Relaxed surfaces of Ca2Ti3O8 (R-3m)

Miller indices refer to the conventional cell with roughly a = 5.9 Å, c = 15.8 Å. A slab's termination, or an adsorbate's site, needn't be the most stable one. Unless it was free, the lattice is the bulk crystal's, which may come from another functional.

A (10-11) slab (6 Ca, 24 O and 9 Ti atoms), relaxed in r2SCAN with the first 13 atoms held:
39
Lattice="5.9693 0 0 -2.9847 5.4825 0 0 0 28.5182" pbc="T T F"
Ca 2.985 3.827 12.418
O 1.349 0.318 12.585
O 4.621 0.318 12.585
Ti 0 1.625 13.147
O -1.349 2.932 13.709
O 1.349 2.932 13.709
Ca 0 4.905 13.876
O 0 1.206 15.1
O 2.985 1.208 15.274
Ti 1.492 2.437 15.601
Ti 4.477 2.437 15.601
O 0 3.666 15.927
O 2.985 3.668 16.101
Ca 0 2.168 7.641
O -1.283 4.043 7.77
O 1.283 4.043 7.77
Ti 0 5.129 8.432
O 1.642 1.203 8.787
O 4.328 1.203 8.787
Ca 2.985 3.23 8.956
O 0 4.973 10.3
O 2.985 5.041 10.379
Ti 1.474 0.815 10.679
Ti 4.495 0.815 10.679
O 2.985 2.019 11.004
O 0 2.034 11.162
Ca 0 5.451 17.323
O 1.601 1.928 17.514
O 4.369 1.928 17.514
Ti 2.985 3.12 18.107
O -1.644 4.6 18.658
O 1.644 4.6 18.658
Ca 0 1.116 18.992
O 2.985 2.724 19.88
O 0 2.822 20.443
Ti -1.424 4.136 20.416
Ti 1.424 4.136 20.416
O 0 5.252 20.803
O 2.985 4.938 21.114

A (20-25) slab (12 Ca, 48 O and 18 Ti atoms), relaxed in r2SCAN with the first 26 atoms held:
78
Lattice="5.9693 0 0 -2.9847 13.5126 0 0 0 25.9997" pbc="T T F"
Ca 0 0.025 11.492
O 2.985 4.723 11.862
O 2.985 2.132 11.985
Ti 1.492 3.46 12.004
Ti 4.477 3.46 12.004
O 0 4.788 12.023
O -1.636 8.794 11.955
O 1.636 8.794 11.955
Ti 2.985 10.216 12.004
O 0 2.197 12.147
O -1.636 11.638 12.053
O 1.636 11.638 12.053
Ca 2.985 6.895 12.516
Ca 0 8.429 13.484
O 1.349 3.686 13.946
O 4.621 3.686 13.946
O 2.985 13.128 13.853
Ti 0 5.108 13.995
O -1.349 6.53 14.045
O 1.349 6.53 14.045
O 2.985 10.536 13.977
Ti -1.492 11.864 13.995
Ti 1.492 11.864 13.995
O 0 13.193 14.014
O 0 10.601 14.138
Ca 0 1.787 14.507
Ca 0 10.041 7.613
O 0 1.353 7.669
O 0 12.481 7.728
O 2.985 12.429 8.003
Ti 1.43 0.123 8.131
Ti 4.539 0.123 8.131
O 2.985 1.524 8.066
O 1.275 5.465 8.076
O 4.694 5.465 8.076
O -1.328 8.339 8.114
O 1.328 8.339 8.114
Ca 0 3.609 8.343
Ti 0 6.715 8.281
Ca 2.985 5.214 9.412
O 0 9.9 9.812
O 1.627 0.286 9.912
O 4.342 0.286 9.912
Ti 2.985 1.948 9.924
Ti -1.526 8.583 9.938
Ti 1.526 8.583 9.938
O 1.61 3.183 10.015
O 4.359 3.183 10.015
O 2.985 9.945 10.042
O 0 7.249 10.099
O 2.985 7.327 10.154
Ca 0 11.933 10.594
Ca 2.985 3.392 15.406
O 0 7.997 15.846
O 2.985 8.075 15.901
O 0 5.38 15.958
O -1.375 12.141 15.985
O 1.375 12.141 15.985
O 1.627 1.526 16.088
O 4.342 1.526 16.088
Ti -1.458 6.741 16.062
Ti 1.458 6.741 16.062
Ti 0 13.376 16.075
O 2.985 5.425 16.188
Ca 0 10.111 16.588
Ti 2.985 8.609 17.718
Ca 2.985 11.715 17.656
O 2.985 0.288 17.933
Ti 1.43 1.689 17.869
Ti 4.539 1.689 17.869
O 1.657 6.985 17.886
O 4.312 6.985 17.886
O -1.71 9.859 17.923
O 1.71 9.859 17.923
O 0 2.895 17.996
O 0 0.459 18.331
O 2.985 2.843 18.272
Ca 2.985 5.283 18.386

A (11-23) slab (8 Ca, 32 O and 12 Ti atoms), relaxed in r2SCAN with the first 21 atoms held:
52
Lattice="6.2423 0 0 2.8541 9.9374 0 0 0 25.3503" pbc="T T F"
Ca 4.788 9.382 10.724
Ti 6.242 2.689 10.864
Ti 7.669 7.658 10.864
Ca 4.308 5.934 11.005
O 1.93 5.807 11.269
O 0.366 0.878 11.518
O 5.877 7.449 11.63
O 4.448 2.308 11.656
Ti 4.815 0.41 12.159
O 6.608 3.308 12.688
O 8.037 8.449 12.662
O 5.877 9.88 12.8
O 4.312 4.95 13.049
Ca 1.934 4.823 13.313
Ti 4.815 3.099 13.453
Ti 6.242 8.068 13.453
Ca 1.454 1.375 13.594
O 5.318 1.248 13.858
O 6.608 6.256 14.107
O 3.022 2.89 14.219
O 4.448 7.687 14.245
O 8.619 8.657 7.316
O 3.366 2.454 7.648
O 7.238 4.095 7.901
Ca 4.92 3.94 8.123
Ca 4.464 0.45 8.307
Ti 2.666 7.339 8.379
Ti 1.807 2.2 8.491
O 3.276 5.532 8.66
O 2.142 0.486 8.782
O 5.981 2.034 9.078
O 7.234 6.896 9.072
Ti 1.42 4.908 9.449
O 3.219 7.912 10.045
O 1.892 3.138 10.168
O 5.883 4.51 10.165
O 7.214 9.503 10.441
Ti 4.841 5.877 14.742
O 5.181 3.878 15.228
O 6.653 8.635 15.226
O 2.989 5.285 15.495
O 1.505 0.45 15.659
Ca 5.402 0.115 15.798
Ti 3.383 3.513 15.915
Ca 7.623 6.756 16.212
Ti 4.75 8.371 16.296
O 5.324 6.575 16.461
O 4.075 1.705 16.577
O 3.026 8.215 16.669
O 1.994 2.981 17.05
Ti 2.443 1.146 17.05
O 5.432 9.398 17.757

A (0001) slab (4 Ca, 16 O and 6 Ti atoms), relaxed in r2SCAN with the first 10 atoms held:
26
Lattice="5.9693 0 0 -2.9847 5.1696 0 0 0 24.8646" pbc="T T F"
O 2.985 1.723 10.841
O 0 1.889 10.894
O -1.349 4.225 10.894
O 1.349 4.225 10.894
Ca 0 0 12.15
Ca 0 3.446 12.715
O 0 1.557 13.971
O 2.985 1.723 14.023
O -1.636 4.391 13.971
O 1.636 4.391 13.971
Ca 0 0 7.858
O 1.627 0.94 8.805
O 4.342 0.94 8.805
O 2.985 3.29 8.805
O 0 3.446 8.783
Ti 2.985 0.009 9.826
Ti 1.5 2.58 9.826
Ti 4.47 2.58 9.826
Ti 1.5 0.866 15.039
Ti 4.47 0.866 15.039
Ti 2.985 3.438 15.039
O 0 0 16.082
O 2.985 0.156 16.06
O 1.627 2.507 16.06
O 4.342 2.507 16.06
Ca 0 3.446 17.007
